Relaxed surfaces of Ni13Pd2 (P-1)

Miller indices refer to the conventional cell with roughly a = 6.1 Å, b = 6.1 Å, c = 6.1 Å, alpha = 116.7°, beta = 116.9°, gamma = 91.4°. A slab's termination, or an adsorbate's site, needn't be the most stable one. Unless it was free, the lattice is the bulk crystal's, which may come from another functional.

A (21-3) slab with C added as an adsorbate (1 C, 52 Ni and 8 Pd atoms, net moment 36.4 μB), relaxed in RPBE with the first 30 atoms held:
61
Lattice="6.6229 0 0 -3.1063 13.6512 0 0 0 21.418" pbc="T T F"
Pd 0.095 12.212 6.117
Ni -0.865 4.23 6.318
Ni 1.216 7.95 6.335
Ni 1.255 0.47 6.41
Ni 3.536 1.232 6.449
Ni 3.821 8.886 6.368
Ni 1.873 10.365 6.43
Ni 2.339 13.285 6.425
Ni 1.728 3.125 6.55
Ni 3.49 5.019 6.454
Ni -1.064 6.855 6.545
Ni -0.503 9.644 6.547
Ni 1.101 5.533 6.708
Pd -2.439 11.508 6.836
Ni 6.076 1.895 7.092
Ni 4.115 3.076 7.9
Pd 3.044 7.097 7.956
Ni -0.797 12.995 8.309
Ni 0.243 3.846 8.371
Ni 4.931 5.365 8.414
Ni -1.375 8.318 8.437
Ni 1.097 9.112 8.375
Ni 1.626 11.812 8.421
Ni 1.935 1.81 8.522
Ni 3.314 9.847 8.527
Ni 3.523 13.557 8.455
Ni 4.293 0.64 8.601
Ni 2.45 4.665 8.646
Ni -0.675 10.619 8.889
Pd 0.518 6.593 8.997
Pd 6.037 2.05 9.907
Ni -2.501 11.689 9.884
Ni 4.135 3.944 10.262
Ni 2.277 8.011 10.324
Ni 4.627 6.838 10.388
Ni 0.058 12.397 10.437
Ni 1.682 3.252 10.486
Ni -0.268 4.771 10.548
Ni -0.086 8.747 10.455
Ni 1.845 10.486 10.506
Ni 2.282 13.111 10.507
Ni 1.248 0.364 10.626
Ni 4.219 9.346 10.671
Ni 2.444 5.561 10.935
Pd 3.604 1.505 11.069
Ni 0.513 6.767 11.778
Ni 5.514 3.144 12.22
Pd -0.707 10.674 12.16
Ni -2.724 12.238 12.249
Ni 4.925 5.545 12.378
Ni 5.676 0.68 12.545
Ni 1.222 2.089 12.533
Ni 3.137 3.745 12.459
Ni 3.033 7.296 12.469
Ni -1.31 8.11 12.51
Ni 1.162 8.974 12.475
Ni 1.539 11.832 12.497
C 0.865 0.302 12.62
Ni 0.835 4.53 12.626
Ni -0.478 13.367 12.645
Pd 3.398 9.87 13.018

A (21-3) slab with C added as an adsorbate (1 C, 52 Ni and 8 Pd atoms, net moment 36.4 μB), relaxed in RPBE with the first 30 atoms held:
61
Lattice="6.6229 0 0 -3.1063 13.6512 0 0 0 21.418" pbc="T T F"
Pd 0.095 12.212 6.117
Ni -0.865 4.23 6.318
Ni 1.216 7.95 6.335
Ni 1.255 0.47 6.41
Ni 3.536 1.232 6.449
Ni 3.821 8.886 6.368
Ni 1.873 10.365 6.43
Ni 2.339 13.285 6.425
Ni 1.728 3.125 6.55
Ni 3.49 5.019 6.454
Ni -1.064 6.855 6.545
Ni -0.503 9.644 6.547
Ni 1.101 5.533 6.708
Pd -2.439 11.508 6.836
Ni 6.076 1.895 7.092
Ni 4.115 3.076 7.9
Pd 3.044 7.097 7.956
Ni -0.797 12.995 8.309
Ni 0.243 3.846 8.371
Ni 4.931 5.365 8.414
Ni -1.375 8.318 8.437
Ni 1.097 9.112 8.375
Ni 1.626 11.812 8.421
Ni 1.935 1.81 8.522
Ni 3.314 9.847 8.527
Ni 3.523 13.557 8.455
Ni 4.293 0.64 8.601
Ni 2.45 4.665 8.646
Ni -0.675 10.619 8.889
Pd 0.518 6.593 8.997
Pd 6.042 2.045 9.924
Ni -2.489 11.681 10.011
Ni 4.13 3.954 10.284
Ni 4.669 6.841 10.385
Ni 2.283 8.054 10.386
Ni 0.113 12.421 10.408
Ni 1.293 0.328 10.51
Ni 1.65 3.249 10.515
Ni -0.062 8.761 10.462
Ni 1.822 10.495 10.506
Ni 2.341 13.165 10.533
Ni -0.285 4.783 10.59
Ni 4.273 9.318 10.587
Ni 2.39 5.635 10.847
Pd 3.525 1.503 10.941
Ni 0.365 6.776 11.782
Pd -0.778 10.78 12.125
Ni 5.605 3.129 12.217
Ni 1.084 1.818 12.407
Ni 4.701 5.481 12.416
Ni -2.698 12.585 12.358
Ni -1.444 8.152 12.495
Ni 1.026 8.977 12.533
Ni 1.546 11.946 12.491
Ni 5.405 0.725 12.552
Ni 3.196 3.475 12.583
Ni 1.023 4.559 12.649
Ni 2.844 7.19 12.636
Ni -0.412 13.407 12.566
C 2.816 5.289 12.691
Pd 3.28 10.002 12.768

A (21-3) slab (52 Ni and 8 Pd atoms, net moment 39 μB), relaxed in RPBE with the first 30 atoms held:
60
Lattice="6.6229 0 0 -3.1063 13.6512 0 0 0 21.418" pbc="T T F"
Pd 0.095 12.212 6.117
Ni -0.865 4.23 6.318
Ni 1.216 7.95 6.335
Ni 1.255 0.47 6.41
Ni 3.536 1.232 6.449
Ni 3.821 8.886 6.368
Ni 1.873 10.365 6.43
Ni 2.339 13.285 6.425
Ni 1.728 3.125 6.55
Ni 3.49 5.019 6.454
Ni -1.064 6.855 6.545
Ni -0.503 9.644 6.547
Ni 1.101 5.533 6.708
Pd -2.439 11.508 6.836
Ni 6.076 1.895 7.092
Ni 4.115 3.076 7.9
Pd 3.044 7.097 7.956
Ni -0.797 12.995 8.309
Ni 0.243 3.846 8.371
Ni 4.931 5.365 8.414
Ni -1.375 8.318 8.437
Ni 1.097 9.112 8.375
Ni 1.626 11.812 8.421
Ni 1.935 1.81 8.522
Ni 3.314 9.847 8.527
Ni 3.523 13.557 8.455
Ni 4.293 0.64 8.601
Ni 2.45 4.665 8.646
Ni -0.675 10.619 8.889
Pd 0.518 6.593 8.997
Pd 6.044 2.041 9.921
Ni -2.492 11.656 10.04
Ni 4.111 3.972 10.274
Ni 2.267 7.988 10.319
Ni 4.625 6.818 10.394
Ni 0.151 12.437 10.391
Ni 1.316 0.304 10.478
Ni 1.63 3.267 10.502
Ni -0.304 4.787 10.547
Ni -0.067 8.723 10.464
Ni 1.829 10.465 10.492
Ni 2.366 13.176 10.547
Ni 4.252 9.278 10.604
Pd 3.515 1.536 10.954
Ni 2.443 5.556 11.018
Ni 0.488 6.737 11.833
Pd -0.733 10.774 12.076
Ni 5.453 3.095 12.207
Ni 0.988 1.775 12.361
Ni 4.833 5.506 12.367
Ni -2.671 12.637 12.381
Ni 3.066 3.609 12.462
Ni 3.022 7.4 12.469
Ni -1.317 8.157 12.505
Ni 1.114 9.002 12.495
Ni 1.582 11.915 12.484
Ni -0.37 13.398 12.549
Ni 5.328 0.677 12.592
Ni 0.799 4.398 12.597
Pd 3.364 10.069 12.794

A (21-3) slab with H added as an adsorbate (1 H, 65 Ni and 10 Pd atoms, net moment 53.3 μB), relaxed in r2SCAN with the first 40 atoms held:
76
Lattice="6.4871 0 0 -3.0602 13.3531 0 0 0 23.2313" pbc="T T F"
Pd 0.085 11.964 6.125
Ni -0.842 4.129 6.278
Ni 1.176 7.797 6.273
Ni 3.738 8.714 6.338
Ni 1.24 0.452 6.4
Ni 3.501 1.209 6.439
Ni 3.418 4.852 6.421
Ni 1.837 10.155 6.385
Ni 2.302 12.996 6.386
Ni 1.669 3.032 6.5
Ni -1.041 6.753 6.513
Ni -0.49 9.453 6.537
Ni 1.074 5.403 6.651
Pd -2.402 11.244 6.869
Ni 5.973 1.85 7.058
Pd 2.956 6.93 7.838
Ni 4.078 2.993 7.911
Ni 0.214 3.782 8.302
Ni 4.808 5.271 8.32
Ni 1.041 8.894 8.283
Ni -0.807 12.721 8.256
Ni 1.924 1.8 8.437
Ni -1.367 8.104 8.393
Ni 1.569 11.52 8.357
Ni 3.41 13.273 8.409
Ni 3.242 9.579 8.477
Ni 4.202 0.621 8.567
Ni 2.397 4.54 8.557
Pd 0.504 6.419 8.929
Ni -0.643 10.383 8.926
Pd 5.93 2.045 9.869
Ni -2.488 11.424 9.937
Ni 4.009 3.928 10.194
Ni 2.223 7.842 10.159
Ni 4.546 6.634 10.339
Ni 0.182 12.231 10.271
Ni 1.313 0.342 10.363
Ni 1.612 3.204 10.369
Ni -0.067 8.449 10.366
Ni 1.806 10.265 10.392
Ni -0.316 4.668 10.459
Ni 2.345 12.975 10.542
Ni 4.128 9.058 10.576
Ni 2.352 5.476 10.794
Pd 3.482 1.501 10.856
Ni 0.505 6.516 11.805
Pd -0.641 10.48 11.788
Ni 5.207 2.918 12.168
Ni -2.519 12.354 12.186
Ni 0.999 1.744 12.29
Ni 2.94 3.625 12.321
Ni 3.113 7.32 12.254
Ni 1.225 8.791 12.344
Ni 4.784 5.373 12.372
Ni 1.548 11.628 12.41
Ni -0.34 13.116 12.428
Ni 0.666 4.176 12.478
Ni -1.174 8.014 12.458
Ni 5.34 0.546 12.826
Pd 3.392 9.965 12.898
Ni 3.434 1.695 13.664
Pd 2.269 5.646 13.856
Ni -1.182 11.489 14.101
Ni 1.251 0.512 14.219
Ni 0.361 7.413 14.188
Ni 5.905 2.331 14.298
Ni 1.679 3.086 14.331
Ni 4.048 3.898 14.348
Ni 4.522 6.732 14.345
Ni 0.992 10.167 14.256
Ni 2.938 12.04 14.314
Ni 2.623 8.171 14.394
Ni -1.322 9.062 14.514
Ni 0.728 12.801 14.463
Pd -0.22 4.919 14.616
H -0.44 10.388 15.144

A (21-3) slab with H added as an adsorbate (1 H, 65 Ni and 10 Pd atoms, net moment 52.8 μB), relaxed in r2SCAN with the first 40 atoms held:
76
Lattice="6.4871 0 0 -3.0602 13.3531 0 0 0 23.2313" pbc="T T F"
Pd 0.085 11.964 6.125
Ni -0.842 4.129 6.278
Ni 1.176 7.797 6.273
Ni 3.738 8.714 6.338
Ni 1.24 0.452 6.4
Ni 3.501 1.209 6.439
Ni 3.418 4.852 6.421
Ni 1.837 10.155 6.385
Ni 2.302 12.996 6.386
Ni 1.669 3.032 6.5
Ni -1.041 6.753 6.513
Ni -0.49 9.453 6.537
Ni 1.074 5.403 6.651
Pd -2.402 11.244 6.869
Ni 5.973 1.85 7.058
Pd 2.956 6.93 7.838
Ni 4.078 2.993 7.911
Ni 0.214 3.782 8.302
Ni 4.808 5.271 8.32
Ni 1.041 8.894 8.283
Ni -0.807 12.721 8.256
Ni 1.924 1.8 8.437
Ni -1.367 8.104 8.393
Ni 1.569 11.52 8.357
Ni 3.41 13.273 8.409
Ni 3.242 9.579 8.477
Ni 4.202 0.621 8.567
Ni 2.397 4.54 8.557
Pd 0.504 6.419 8.929
Ni -0.643 10.383 8.926
Pd 5.93 2.045 9.869
Ni -2.488 11.424 9.937
Ni 4.009 3.928 10.194
Ni 2.223 7.842 10.159
Ni 4.546 6.634 10.339
Ni 0.182 12.231 10.271
Ni 1.313 0.342 10.363
Ni 1.612 3.204 10.369
Ni -0.067 8.449 10.366
Ni 1.806 10.265 10.392
Ni -0.316 4.668 10.46
Ni 2.343 12.974 10.532
Ni 4.133 9.062 10.573
Ni 2.353 5.475 10.792
Pd 3.482 1.504 10.859
Ni 0.51 6.515 11.805
Pd -0.64 10.486 11.826
Ni 5.211 2.926 12.16
Ni -2.536 12.352 12.171
Ni 1.005 1.747 12.298
Ni 2.943 3.631 12.321
Ni 3.111 7.319 12.253
Ni 1.233 8.791 12.333
Ni 4.786 5.38 12.375
Ni -1.175 8.004 12.446
Ni 1.545 11.636 12.409
Ni -0.351 13.119 12.425
Ni 0.673 4.178 12.475
Ni 5.343 0.554 12.813
Pd 3.387 9.97 12.875
Ni 3.441 1.7 13.658
Pd 2.267 5.657 13.858
Ni -1.199 11.484 14.112
Ni 1.271 0.515 14.25
Ni 0.357 7.446 14.192
Ni 0.904 10.137 14.205
Ni 5.91 2.342 14.284
Ni 1.686 3.091 14.33
Ni 4.051 3.905 14.346
Ni 4.516 6.739 14.348
Ni 2.939 12.054 14.325
Ni 2.618 8.186 14.391
Ni 0.719 12.784 14.442
Ni -1.318 9.092 14.452
Pd -0.218 4.935 14.609
H -2.108 12.424 15.163

A (21-3) slab with H added as an adsorbate (1 H, 65 Ni and 10 Pd atoms, net moment 53.2 μB), relaxed in r2SCAN with the first 40 atoms held:
76
Lattice="6.4871 0 0 -3.0602 13.3531 0 0 0 23.2313" pbc="T T F"
Pd 0.085 11.964 6.125
Ni -0.842 4.129 6.278
Ni 1.176 7.797 6.273
Ni 3.738 8.714 6.338
Ni 1.24 0.452 6.4
Ni 3.501 1.209 6.439
Ni 3.418 4.852 6.421
Ni 1.837 10.155 6.385
Ni 2.302 12.996 6.386
Ni 1.669 3.032 6.5
Ni -1.041 6.753 6.513
Ni -0.49 9.453 6.537
Ni 1.074 5.403 6.651
Pd -2.402 11.244 6.869
Ni 5.973 1.85 7.058
Pd 2.956 6.93 7.838
Ni 4.078 2.993 7.911
Ni 0.214 3.782 8.302
Ni 4.808 5.271 8.32
Ni 1.041 8.894 8.283
Ni -0.807 12.721 8.256
Ni 1.924 1.8 8.437
Ni -1.367 8.104 8.393
Ni 1.569 11.52 8.357
Ni 3.41 13.273 8.409
Ni 3.242 9.579 8.477
Ni 4.202 0.621 8.567
Ni 2.397 4.54 8.557
Pd 0.504 6.419 8.929
Ni -0.643 10.383 8.926
Pd 5.93 2.045 9.869
Ni -2.488 11.424 9.937
Ni 4.009 3.928 10.194
Ni 2.223 7.842 10.159
Ni 4.546 6.634 10.339
Ni 0.182 12.231 10.271
Ni 1.313 0.342 10.363
Ni 1.612 3.204 10.369
Ni -0.067 8.449 10.366
Ni 1.806 10.265 10.392
Ni -0.317 4.672 10.458
Ni 2.342 12.972 10.539
Ni 4.132 9.057 10.574
Ni 2.352 5.476 10.799
Pd 3.481 1.498 10.861
Ni 0.512 6.524 11.822
Pd -0.637 10.479 11.799
Ni 5.206 2.921 12.163
Ni -2.536 12.356 12.177
Ni 0.995 1.744 12.292
Ni 2.938 3.62 12.323
Ni 3.119 7.325 12.253
Ni 1.238 8.794 12.325
Ni 4.776 5.368 12.365
Ni 1.538 11.627 12.414
Ni -0.353 13.12 12.431
Ni 0.667 4.174 12.472
Ni -1.167 8.014 12.464
Ni 5.332 0.549 12.828
Pd 3.397 9.966 12.888
Ni 3.439 1.699 13.677
Pd 2.252 5.66 13.849
Ni -1.212 11.507 14.072
Ni 1.245 0.513 14.232
Ni 0.365 7.464 14.222
Ni 0.906 10.148 14.232
Ni 5.9 2.338 14.293
Ni 1.678 3.09 14.329
Ni 4.039 3.913 14.349
Ni 4.512 6.712 14.336
Ni 2.927 12.032 14.313
Ni 2.645 8.175 14.394
Ni -1.357 9.116 14.488
Ni 0.708 12.773 14.455
Pd -0.222 4.928 14.605
H 0.161 8.872 15.167
